Relaxed structures from a DFT study of the ligand transfer F* + Si(CH3)3(NMe2) → NMe2* + SiF(CH3)3, which hands NMe2 to a top Zn atom (originally bonded to 4 F and 1 O) on fluorinated wurtzite ZnO(10-10), with 11.9 F per nm²

They can include metastable forms and reference structures, such as a clean host or a free molecule. Learned potentials proposed many of the starting structures, and made any amorphous part.

A slab (C5F32H15NO48SiZn64, net moment 1.5 μB), relaxed in r2SCAN+rVV10 with the first 72 atoms held:
166
Lattice="12.232 0 0 -5.4269 10.9622 0 0 0 30" pbc="T T F"
F 7.604 2.604 6
F 3.189 5.344 6
F -1.225 8.085 6
F 6.592 10.825 6
F 5.708 0.108 6.566
F 1.293 2.848 6.566
F 9.11 5.589 6.566
F 4.696 8.329 6.566
Zn 0.763 1.065 7.164
Zn 8.58 3.806 7.164
Zn 4.166 6.546 7.164
Zn -0.249 9.287 7.164
Zn 6.806 1.475 7.353
Zn 2.391 4.216 7.353
Zn -2.023 6.957 7.353
Zn 5.794 9.697 7.353
O 2.419 0.333 7.753
O 10.237 3.073 7.753
O 5.822 5.814 7.753
O 1.407 8.554 7.753
F 8.484 0.379 7.923
F 4.069 3.119 7.923
F -0.345 5.86 7.923
F 7.472 8.6 7.923
O 11.643 0.29 8.563
Zn 10.093 1.431 8.645
O 7.228 3.031 8.563
Zn 5.678 4.171 8.645
O 2.813 5.771 8.563
Zn 1.264 6.912 8.645
O -1.601 8.512 8.563
Zn -3.151 9.652 8.645
Zn 3.641 1.34 8.679
Zn -0.774 4.081 8.679
Zn 7.043 6.822 8.679
Zn 2.629 9.562 8.679
F 5.519 0.695 8.988
F 1.105 3.436 8.988
F 8.922 6.176 8.988
F 4.507 8.917 8.988
Zn 12.2 0.006 10.413
Zn 7.785 2.747 10.413
Zn 3.371 5.487 10.413
Zn -1.044 8.228 10.413
O 9.46 1.704 10.505
O 5.045 4.444 10.505
O 0.63 7.185 10.505
O -3.784 9.925 10.505
O 3.331 1.725 10.573
O -1.083 4.466 10.573
O 6.734 7.206 10.573
O 2.319 9.947 10.573
Zn 6.114 0.017 10.766
Zn 1.699 2.757 10.766
Zn -2.716 5.498 10.766
Zn 5.102 8.238 10.766
Zn 9.171 0.023 11.44
Zn 10.832 2.724 11.447
Zn 4.756 2.763 11.44
Zn 0.342 5.504 11.44
Zn 6.417 5.465 11.447
Zn -4.073 8.244 11.44
Zn 2.002 8.205 11.447
Zn -2.412 10.946 11.447
O 0.27 1.677 11.48
O 6.446 1.766 11.519
O 8.087 4.417 11.48
O 2.031 4.507 11.519
O -2.384 7.247 11.519
O 3.673 7.158 11.48
O -0.742 9.898 11.48
O 5.433 9.988 11.519
O 8.662 0.358 13.346
Zn 0.809 1.309 13.322
O 4.261 3.143 13.321
Zn 8.627 4.073 13.337
O -0.155 5.873 13.326
Zn 4.21 6.817 13.335
O 7.666 8.6 13.328
Zn -0.212 9.532 13.33
O 2.493 0.279 13.355
Zn 7.003 1.413 13.355
O 10.306 3.027 13.359
Zn 2.585 4.169 13.36
O 5.895 5.784 13.355
Zn -1.841 6.887 13.368
O 1.465 8.493 13.36
Zn 5.983 9.617 13.366
Zn 3.926 1.382 14.009
Zn -0.476 4.106 14.024
Zn 7.346 6.843 14.057
Zn 2.906 9.567 14.058
O 5.565 0.337 14.195
O 1.163 3.067 14.193
O 11.701 0.319 14.349
O 7.284 3.065 14.346
O 2.846 5.833 14.347
O 8.984 5.807 14.255
O 4.559 8.555 14.252
Zn 10.025 1.348 14.389
Zn 5.612 4.111 14.401
Zn 1.156 6.844 14.439
O -1.538 8.536 14.379
Zn -3.224 9.574 14.412
F -0.98 4.821 15.842
F 3.379 1.984 15.858
F 6.776 7.489 15.882
F 2.163 9.923 15.932
Zn 1.478 2.658 16.049
Zn 9.32 5.407 16.131
Zn 4.903 8.161 16.127
Zn 0.364 10.94 16.057
Zn 0.13 0.063 16.176
Zn 7.917 2.779 16.175
Zn 3.532 5.562 16.154
Zn -0.946 8.278 16.228
O 9.47 1.615 16.269
O 5.073 4.407 16.274
O -3.757 9.863 16.289
O 0.649 7.143 16.391
F 1.948 4.426 16.846
F 6.301 1.714 16.895
F 5.389 9.918 16.943
F -2.502 7.179 16.969
O 0.287 1.71 17.091
O 8.115 4.401 17.106
O 3.632 7.202 17.093
O -0.745 9.928 17.129
Zn 2.035 8.229 17.323
Zn 4.635 2.832 17.429
Zn 0.289 5.511 17.448
Zn 9.216 0.142 17.508
Zn 8.047 8.296 17.475
Zn 10.839 2.461 17.589
Zn 6.445 5.144 17.634
Zn -2.439 10.675 17.619
F -1.054 4.243 18.233
F 3.533 1.486 18.305
F 6.972 6.917 18.313
F 2.865 9.714 18.357
F 5.4 3.974 18.832
F -3.342 9.42 18.844
F 9.952 1.298 18.886
H 5.647 0.317 19.03
H 3.087 5.943 18.964
F 0.802 8.336 19.149
N 1.064 5.571 19.328
H 2.69 4.297 19.448
C 2.45 5.355 19.632
H 7.235 0.513 19.801
C 6.213 0.164 19.949
H -0.811 5.899 20.187
C 0.172 5.511 20.449
H -1.744 9.096 20.497
Si 0.71 9.354 20.466
H 5.749 0.788 20.718
H 0.045 4.458 20.739
H 2.685 5.579 20.675
H 3.081 8.948 20.951
C -0.935 8.959 21.221
H 0.589 6.044 21.308
C 2.154 8.865 21.523
H -0.995 7.94 21.606
H 2.075 7.848 21.912
H -1.125 9.638 22.057
H 2.235 9.537 22.381

A slab (C5F32H15NO48SiZn64), relaxed in r2SCAN+rVV10 with the first 72 atoms held:
166
Lattice="12.232 0 0 -5.4269 10.9622 0 0 0 30" pbc="T T F"
F 7.604 2.604 6
F 3.189 5.344 6
F -1.225 8.085 6
F 6.592 10.825 6
F 5.708 0.108 6.566
F 1.293 2.848 6.566
F 9.11 5.589 6.566
F 4.696 8.329 6.566
Zn 0.763 1.065 7.164
Zn 8.58 3.806 7.164
Zn 4.166 6.546 7.164
Zn -0.249 9.287 7.164
Zn 6.806 1.475 7.353
Zn 2.391 4.216 7.353
Zn -2.023 6.957 7.353
Zn 5.794 9.697 7.353
O 2.419 0.333 7.753
O 10.237 3.073 7.753
O 5.822 5.814 7.753
O 1.407 8.554 7.753
F 8.484 0.379 7.923
F 4.069 3.119 7.923
F -0.345 5.86 7.923
F 7.472 8.6 7.923
O 11.643 0.29 8.563
Zn 10.093 1.431 8.645
O 7.228 3.031 8.563
Zn 5.678 4.171 8.645
O 2.813 5.771 8.563
Zn 1.264 6.912 8.645
O -1.601 8.512 8.563
Zn -3.151 9.652 8.645
Zn 3.641 1.34 8.679
Zn -0.774 4.081 8.679
Zn 7.043 6.822 8.679
Zn 2.629 9.562 8.679
F 5.519 0.695 8.988
F 1.105 3.436 8.988
F 8.922 6.176 8.988
F 4.507 8.917 8.988
Zn 12.2 0.006 10.413
Zn 7.785 2.747 10.413
Zn 3.371 5.487 10.413
Zn -1.044 8.228 10.413
O 9.46 1.704 10.505
O 5.045 4.444 10.505
O 0.63 7.185 10.505
O -3.784 9.925 10.505
O 3.331 1.725 10.573
O -1.083 4.466 10.573
O 6.734 7.206 10.573
O 2.319 9.947 10.573
Zn 6.114 0.017 10.766
Zn 1.699 2.757 10.766
Zn -2.716 5.498 10.766
Zn 5.102 8.238 10.766
Zn 9.171 0.023 11.44
Zn 10.832 2.724 11.447
Zn 4.756 2.763 11.44
Zn 0.342 5.504 11.44
Zn 6.417 5.465 11.447
Zn -4.073 8.244 11.44
Zn 2.002 8.205 11.447
Zn -2.412 10.946 11.447
O 0.27 1.677 11.48
O 6.446 1.766 11.519
O 8.087 4.417 11.48
O 2.031 4.507 11.519
O -2.384 7.247 11.519
O 3.673 7.158 11.48
O -0.742 9.898 11.48
O 5.433 9.988 11.519
O 2.484 0.313 13.34
O 8.619 0.333 13.283
Zn 0.801 1.343 13.347
O 4.243 3.137 13.31
O -0.176 5.845 13.312
O 5.887 5.792 13.34
Zn 4.205 6.827 13.347
O 1.457 8.502 13.31
O 7.646 8.612 13.307
Zn -0.203 9.557 13.347
Zn 6.994 1.426 13.387
O 10.296 3.016 13.356
Zn 8.613 4.067 13.351
Zn 2.568 4.16 13.378
Zn -1.836 6.896 13.375
Zn 5.976 9.647 13.379
Zn 3.935 1.378 14.048
Zn 7.338 6.852 14.047
Zn -0.532 4.119 14.101
Zn 2.865 9.587 14.1
O 5.567 0.341 14.225
O 1.127 3.091 14.242
O 8.975 5.816 14.227
O 4.542 8.585 14.218
O 7.261 3.093 14.34
O 2.847 5.829 14.33
O -1.566 8.565 14.328
O 11.685 0.357 14.359
Zn 9.961 1.325 14.382
Zn 5.593 4.117 14.413
Zn 1.161 6.858 14.388
Zn -3.242 9.597 14.397
F 3.358 2.032 15.842
F 6.743 7.486 15.841
F -1.064 4.781 15.913
F 2.031 9.739 15.895
O 9.09 1.299 16.071
Zn 1.469 2.728 16.105
Zn 9.283 5.434 16.124
Zn 4.879 8.201 16.096
Zn 0.423 10.94 16.127
Zn 0.072 0.105 16.203
Zn 7.939 2.766 16.221
Zn 3.504 5.592 16.178
O 0.609 7.182 16.224
Zn -0.947 8.323 16.192
O -3.812 9.882 16.233
O 5.036 4.429 16.26
F 6.235 1.747 16.905
F 1.939 4.485 16.908
F -2.549 7.228 16.902
F 5.398 9.912 16.96
O 8.051 4.431 17.055
O 3.657 7.231 17.065
O -0.842 9.974 17.073
O 0.522 1.62 17.235
Zn 4.619 2.868 17.449
Zn 0.319 5.692 17.441
Zn 8.012 8.349 17.446
Zn 9.184 0.132 17.527
Zn 2.012 8.099 17.514
Zn 6.398 5.192 17.617
Zn -2.511 10.74 17.586
F 3.527 1.516 18.301
F 6.984 6.946 18.281
F -0.531 4.316 18.434
F 2.674 9.782 18.353
Zn -0.476 2.345 18.666
F 10.18 1.202 18.793
F 5.417 4.002 18.821
F 1.097 6.896 18.779
F -3.527 9.577 18.811
H 9.542 3.798 19.902
H 2.175 2.103 19.977
H 1.668 3.788 20.194
H 0.634 0.296 20.299
N 0.159 2.348 20.585
C 1.582 2.778 20.595
H -0.076 5.551 20.562
H 9.212 2.344 20.847
C 9.603 3.361 20.902
H 11.276 0.596 21.019
C 0.083 0.922 21.005
H 8.937 3.94 21.549
H 1.988 2.765 21.612
Si -0.907 3.433 21.596
C -0.218 5.156 21.568
H 0.521 0.788 21.998
H 0.734 5.23 22.097
H -0.925 5.815 22.081
C -0.872 2.782 23.346
H 10.872 1.812 23.448
H 0.146 2.693 23.732
H -1.401 3.486 23.994

A slab (C5F32H15NO48SiZn64), relaxed in r2SCAN+rVV10 with the first 72 atoms held:
166
Lattice="12.232 0 0 -5.4269 10.9622 0 0 0 30" pbc="T T F"
F 7.604 2.604 6
F 3.189 5.344 6
F -1.225 8.085 6
F 6.592 10.825 6
F 5.708 0.108 6.566
F 1.293 2.848 6.566
F 9.11 5.589 6.566
F 4.696 8.329 6.566
Zn 0.763 1.065 7.164
Zn 8.58 3.806 7.164
Zn 4.166 6.546 7.164
Zn -0.249 9.287 7.164
Zn 6.806 1.475 7.353
Zn 2.391 4.216 7.353
Zn -2.023 6.957 7.353
Zn 5.794 9.697 7.353
O 2.419 0.333 7.753
O 10.237 3.073 7.753
O 5.822 5.814 7.753
O 1.407 8.554 7.753
F 8.484 0.379 7.923
F 4.069 3.119 7.923
F -0.345 5.86 7.923
F 7.472 8.6 7.923
O 11.643 0.29 8.563
Zn 10.093 1.431 8.645
O 7.228 3.031 8.563
Zn 5.678 4.171 8.645
O 2.813 5.771 8.563
Zn 1.264 6.912 8.645
O -1.601 8.512 8.563
Zn -3.151 9.652 8.645
Zn 3.641 1.34 8.679
Zn -0.774 4.081 8.679
Zn 7.043 6.822 8.679
Zn 2.629 9.562 8.679
F 5.519 0.695 8.988
F 1.105 3.436 8.988
F 8.922 6.176 8.988
F 4.507 8.917 8.988
Zn 12.2 0.006 10.413
Zn 7.785 2.747 10.413
Zn 3.371 5.487 10.413
Zn -1.044 8.228 10.413
O 9.46 1.704 10.505
O 5.045 4.444 10.505
O 0.63 7.185 10.505
O -3.784 9.925 10.505
O 3.331 1.725 10.573
O -1.083 4.466 10.573
O 6.734 7.206 10.573
O 2.319 9.947 10.573
Zn 6.114 0.017 10.766
Zn 1.699 2.757 10.766
Zn -2.716 5.498 10.766
Zn 5.102 8.238 10.766
Zn 9.171 0.023 11.44
Zn 10.832 2.724 11.447
Zn 4.756 2.763 11.44
Zn 0.342 5.504 11.44
Zn 6.417 5.465 11.447
Zn -4.073 8.244 11.44
Zn 2.002 8.205 11.447
Zn -2.412 10.946 11.447
O 0.27 1.677 11.48
O 6.446 1.766 11.519
O 8.087 4.417 11.48
O 2.031 4.507 11.519
O -2.384 7.247 11.519
O 3.673 7.158 11.48
O -0.742 9.898 11.48
O 5.433 9.988 11.519
O 2.484 0.312 13.338
O 8.62 0.332 13.285
Zn 0.801 1.336 13.343
O 4.24 3.139 13.311
O -0.171 5.842 13.314
O 5.885 5.789 13.339
Zn 4.207 6.833 13.346
O 1.46 8.502 13.311
O 7.64 8.612 13.303
Zn -0.2 9.556 13.348
Zn 6.994 1.425 13.386
O 10.298 3.017 13.357
Zn 8.613 4.067 13.351
Zn 2.564 4.162 13.382
Zn -1.829 6.895 13.373
Zn 5.973 9.648 13.381
Zn 3.936 1.378 14.046
Zn 7.337 6.851 14.043
Zn -0.529 4.118 14.105
Zn 2.861 9.589 14.11
O 5.567 0.342 14.22
O 1.126 3.08 14.245
O 8.977 5.818 14.215
O 4.541 8.589 14.225
O 7.262 3.091 14.338
O 2.846 5.837 14.321
O -1.56 8.561 14.327
O 11.683 0.36 14.365
Zn 9.957 1.328 14.383
Zn 5.593 4.114 14.417
Zn 1.157 6.863 14.397
Zn -3.237 9.588 14.388
F 6.734 7.463 15.841
F 3.379 2.015 15.852
F -1.059 4.791 15.914
F 2.01 9.744 15.896
O 9.102 1.302 16.08
Zn 1.478 2.698 16.097
Zn 9.29 5.437 16.112
Zn 4.882 8.201 16.103
Zn 0.406 10.952 16.128
Zn 0.076 0.092 16.197
Zn 7.945 2.765 16.22
Zn 3.51 5.599 16.165
O 0.599 7.192 16.232
Zn -0.953 8.342 16.204
O -3.819 9.857 16.215
O 5.034 4.43 16.266
F 1.915 4.499 16.807
F 6.243 1.752 16.906
F -2.536 7.219 16.907
O 8.05 4.439 17.031
F 5.407 9.91 16.969
O 3.654 7.232 17.067
O -0.884 10.007 17.059
O 0.666 1.533 17.282
Zn 0.326 5.686 17.443
Zn 8.026 8.339 17.439
Zn 4.632 2.876 17.468
Zn 2.01 8.109 17.505
Zn 9.22 0.155 17.552
Zn 6.408 5.205 17.604
Zn -2.556 10.793 17.567
F 3.544 1.537 18.33
F 6.98 6.956 18.282
F 2.703 9.79 18.347
F -0.431 4.213 18.39
Zn -0.312 2.266 18.739
F 10.273 1.214 18.789
F 5.477 3.997 18.827
F 1.095 6.905 18.779
F -3.506 9.563 18.795
H 2.146 3.734 19.031
C 2.4 4.085 20.033
H 2.555 5.165 19.964
H 2.111 1.273 20.187
H 0.758 0.137 20.282
H 3.348 3.622 20.313
H -0.922 5.036 20.521
C 1.203 1.023 20.737
N 0.25 2.166 20.687
H 10.844 0.907 21.145
Si 1.05 3.706 21.252
H 10.546 2.625 21.421
C -0.262 5.015 21.388
H 0.223 5.993 21.442
C 11.289 1.833 21.505
H 1.463 0.784 21.773
H -0.866 4.891 22.289
H -0.664 1.708 22.556
H 2.581 2.641 22.917
C 1.788 3.39 22.938
H 2.236 4.322 23.294
H 1.046 3.088 23.68

A slab (C5F32H15NO48SiZn64), relaxed in r2SCAN+rVV10 with the first 72 atoms held:
166
Lattice="12.232 0 0 -5.4269 10.9622 0 0 0 30" pbc="T T F"
F 7.604 2.604 6
F 3.189 5.344 6
F -1.225 8.085 6
F 6.592 10.825 6
F 5.708 0.108 6.566
F 1.293 2.848 6.566
F 9.11 5.589 6.566
F 4.696 8.329 6.566
Zn 0.763 1.065 7.164
Zn 8.58 3.806 7.164
Zn 4.166 6.546 7.164
Zn -0.249 9.287 7.164
Zn 6.806 1.475 7.353
Zn 2.391 4.216 7.353
Zn -2.023 6.957 7.353
Zn 5.794 9.697 7.353
O 2.419 0.333 7.753
O 10.237 3.073 7.753
O 5.822 5.814 7.753
O 1.407 8.554 7.753
F 8.484 0.379 7.923
F 4.069 3.119 7.923
F -0.345 5.86 7.923
F 7.472 8.6 7.923
O 11.643 0.29 8.563
Zn 10.093 1.431 8.645
O 7.228 3.031 8.563
Zn 5.678 4.171 8.645
O 2.813 5.771 8.563
Zn 1.264 6.912 8.645
O -1.601 8.512 8.563
Zn -3.151 9.652 8.645
Zn 3.641 1.34 8.679
Zn -0.774 4.081 8.679
Zn 7.043 6.822 8.679
Zn 2.629 9.562 8.679
F 5.519 0.695 8.988
F 1.105 3.436 8.988
F 8.922 6.176 8.988
F 4.507 8.917 8.988
Zn 12.2 0.006 10.413
Zn 7.785 2.747 10.413
Zn 3.371 5.487 10.413
Zn -1.044 8.228 10.413
O 9.46 1.704 10.505
O 5.045 4.444 10.505
O 0.63 7.185 10.505
O -3.784 9.925 10.505
O 3.331 1.725 10.573
O -1.083 4.466 10.573
O 6.734 7.206 10.573
O 2.319 9.947 10.573
Zn 6.114 0.017 10.766
Zn 1.699 2.757 10.766
Zn -2.716 5.498 10.766
Zn 5.102 8.238 10.766
Zn 9.171 0.023 11.44
Zn 10.832 2.724 11.447
Zn 4.756 2.763 11.44
Zn 0.342 5.504 11.44
Zn 6.417 5.465 11.447
Zn -4.073 8.244 11.44
Zn 2.002 8.205 11.447
Zn -2.412 10.946 11.447
O 0.27 1.677 11.48
O 6.446 1.766 11.519
O 8.087 4.417 11.48
O 2.031 4.507 11.519
O -2.384 7.247 11.519
O 3.673 7.158 11.48
O -0.742 9.898 11.48
O 5.433 9.988 11.519
O 2.483 0.312 13.338
O 8.615 0.328 13.277
Zn 0.803 1.344 13.346
O 4.237 3.139 13.308
O -0.174 5.84 13.316
O 5.884 5.796 13.338
Zn 4.202 6.834 13.35
O 1.46 8.498 13.312
O 7.645 8.612 13.307
Zn -0.198 9.555 13.347
Zn 6.997 1.428 13.386
O 10.297 3.017 13.356
Zn 8.613 4.069 13.351
Zn 2.561 4.161 13.383
Zn -1.831 6.896 13.374
Zn 5.975 9.645 13.377
Zn 3.938 1.377 14.041
Zn 7.338 6.851 14.048
Zn -0.531 4.117 14.109
Zn 2.86 9.59 14.111
O 5.57 0.342 14.219
O 8.978 5.818 14.222
O 4.54 8.591 14.226
O 1.126 3.085 14.259
O 7.257 3.097 14.333
O 2.842 5.833 14.329
O -1.556 8.561 14.332
O 11.679 0.362 14.356
Zn 9.952 1.326 14.373
Zn 5.589 4.119 14.408
Zn 1.155 6.861 14.398
Zn -3.232 9.59 14.391
F 3.367 2.013 15.839
F 6.737 7.482 15.843
F -1.06 4.768 15.927
F 2.01 9.721 15.901
O 9.036 1.271 16.036
Zn 1.48 2.714 16.118
Zn 9.292 5.427 16.118
Zn 4.88 8.217 16.105
Zn 0.426 10.954 16.123
Zn 0.076 0.091 16.181
Zn 7.934 2.77 16.219
Zn 3.503 5.602 16.174
O 0.607 7.171 16.239
Zn -0.936 8.332 16.205
O -3.814 9.867 16.222
O 5.031 4.435 16.252
F 6.225 1.757 16.913
F 1.955 4.474 16.904
F -2.533 7.216 16.898
O 8.037 4.441 17.034
F 5.391 9.936 16.975
O 3.664 7.236 17.071
O -0.857 10 17.059
O 0.599 1.555 17.263
Zn 4.612 2.884 17.449
Zn 8.035 8.331 17.433
Zn 9.186 0.17 17.539
Zn 0.335 5.679 17.464
Zn 2.02 8.101 17.525
Zn 6.392 5.207 17.606
Zn -2.527 10.772 17.565
F 3.491 1.56 18.304
F 6.979 6.957 18.283
F -0.449 4.249 18.436
F 2.701 9.792 18.356
F 10.12 1.378 18.732
Zn -0.366 2.27 18.712
F 5.417 4.023 18.816
F 1.107 6.901 18.79
F -3.454 9.526 18.79
H 6.487 10.394 19.437
H 2.625 0.833 20.218
H 1.98 3.105 20.445
H 0.735 4.362 20.55
C 6.243 10.421 20.501
H 5.166 10.559 20.604
N -0.002 2.383 20.698
H -1.579 3.799 20.72
C 1.057 3.398 20.943
H 6.503 9.438 20.904
H 10.164 2.145 21.124
C 2.258 0.525 21.198
C -1.286 2.892 21.253
H -2.924 10.43 21.315
Si 0.429 0.749 21.395
H 2.81 1.09 21.953
H 1.25 3.503 22.016
H -1.177 3.129 22.315
C -0.009 0.77 23.211
H 11.148 0.792 23.39
H 0.444 1.614 23.737
H -5.045 10.82 23.671

A slab (C2F31H6NO48Zn64), relaxed in r2SCAN+rVV10 with the first 72 atoms held:
152
Lattice="12.232 0 0 -5.4269 10.9622 0 0 0 30" pbc="T T F"
F 7.604 2.604 6
F 3.189 5.344 6
F -1.225 8.085 6
F 6.592 10.825 6
F 5.708 0.108 6.566
F 1.293 2.848 6.566
F 9.11 5.589 6.566
F 4.696 8.329 6.566
Zn 0.763 1.065 7.164
Zn 8.58 3.806 7.164
Zn 4.166 6.546 7.164
Zn -0.249 9.287 7.164
Zn 6.806 1.475 7.353
Zn 2.391 4.216 7.353
Zn -2.023 6.957 7.353
Zn 5.794 9.697 7.353
O 2.419 0.333 7.753
O 10.237 3.073 7.753
O 5.822 5.814 7.753
O 1.407 8.554 7.753
F 8.484 0.379 7.923
F 4.069 3.119 7.923
F -0.345 5.86 7.923
F 7.472 8.6 7.923
O 11.643 0.29 8.563
Zn 10.093 1.431 8.645
O 7.228 3.031 8.563
Zn 5.678 4.171 8.645
O 2.813 5.771 8.563
Zn 1.264 6.912 8.645
O -1.601 8.512 8.563
Zn -3.151 9.652 8.645
Zn 3.641 1.34 8.679
Zn -0.774 4.081 8.679
Zn 7.043 6.822 8.679
Zn 2.629 9.562 8.679
F 5.519 0.695 8.988
F 1.105 3.436 8.988
F 8.922 6.176 8.988
F 4.507 8.917 8.988
Zn 12.2 0.006 10.413
Zn 7.785 2.747 10.413
Zn 3.371 5.487 10.413
Zn -1.044 8.228 10.413
O 9.46 1.704 10.505
O 5.045 4.444 10.505
O 0.63 7.185 10.505
O -3.784 9.925 10.505
O 3.331 1.725 10.573
O -1.083 4.466 10.573
O 6.734 7.206 10.573
O 2.319 9.947 10.573
Zn 6.114 0.017 10.766
Zn 1.699 2.757 10.766
Zn -2.716 5.498 10.766
Zn 5.102 8.238 10.766
Zn 9.171 0.023 11.44
Zn 10.832 2.724 11.447
Zn 4.756 2.763 11.44
Zn 0.342 5.504 11.44
Zn 6.417 5.465 11.447
Zn -4.073 8.244 11.44
Zn 2.002 8.205 11.447
Zn -2.412 10.946 11.447
O 0.27 1.677 11.48
O 6.446 1.766 11.519
O 8.087 4.417 11.48
O 2.031 4.507 11.519
O -2.384 7.247 11.519
O 3.673 7.158 11.48
O -0.742 9.898 11.48
O 5.433 9.988 11.519
O 2.479 0.294 13.343
O 8.667 0.389 13.306
Zn 0.795 1.328 13.347
O 10.302 3.038 13.345
O 4.248 3.126 13.308
Zn 8.617 4.07 13.348
O 5.889 5.778 13.343
O -0.166 5.87 13.304
Zn 4.204 6.809 13.344
O 1.471 8.521 13.337
O 7.651 8.606 13.312
Zn -0.214 9.549 13.347
Zn 6.987 1.406 13.375
Zn 2.57 4.147 13.373
Zn -1.841 6.891 13.377
Zn 5.973 9.626 13.377
Zn 3.915 1.374 14.052
Zn -0.502 4.127 14.061
Zn 7.326 6.853 14.06
Zn 2.901 9.6 14.053
O 5.552 0.34 14.215
O 1.134 3.082 14.215
O 8.963 5.816 14.224
O 4.536 8.56 14.22
O 11.674 0.333 14.334
O 7.266 3.072 14.335
O 2.849 5.815 14.326
O -1.568 8.558 14.335
Zn 9.997 1.371 14.418
Zn 5.588 4.105 14.409
Zn 1.168 6.852 14.42
Zn -3.244 9.587 14.42
F 3.314 2.036 15.836
F 6.719 7.515 15.841
F 2.319 10.305 15.824
F -1.071 4.789 15.854
Zn 1.426 2.707 16.107
Zn 9.279 5.436 16.122
Zn 4.827 8.175 16.113
Zn 0.435 10.922 16.112
Zn 0.076 0.054 16.183
Zn 7.898 2.802 16.191
Zn 3.471 5.535 16.173
Zn -0.896 8.274 16.18
O 9.446 1.658 16.27
O 5.023 4.39 16.253
O 0.63 7.128 16.252
O -3.805 9.87 16.271
F 6.279 1.742 16.89
F 1.878 4.464 16.902
F -2.531 7.216 16.888
F 5.277 9.948 16.877
O 0.242 1.693 17.079
O 8.031 4.459 17.058
O 3.658 7.158 17.097
O -0.788 9.931 17.058
Zn 9.032 0.085 17.457
Zn 4.603 2.837 17.453
Zn 0.203 5.592 17.533
Zn 8.027 8.304 17.463
Zn 6.367 5.187 17.631
Zn -2.45 10.661 17.631
Zn 10.802 2.412 17.653
Zn 2.004 7.819 17.785
F 2.538 9.674 18.25
F 3.522 1.468 18.269
F -0.949 4.178 18.276
F 6.928 6.951 18.274
F 9.853 1.186 18.824
F 5.365 4.002 18.812
F -3.35 9.405 18.819
N 0.936 6.705 19.012
H -0.725 8.027 19.051
H 2.559 5.414 19.444
C -0.123 7.428 19.739
C 1.751 5.932 19.965
H -0.786 6.729 20.262
H 1.14 5.187 20.487
H 0.308 8.109 20.481
H 2.2 6.59 20.717
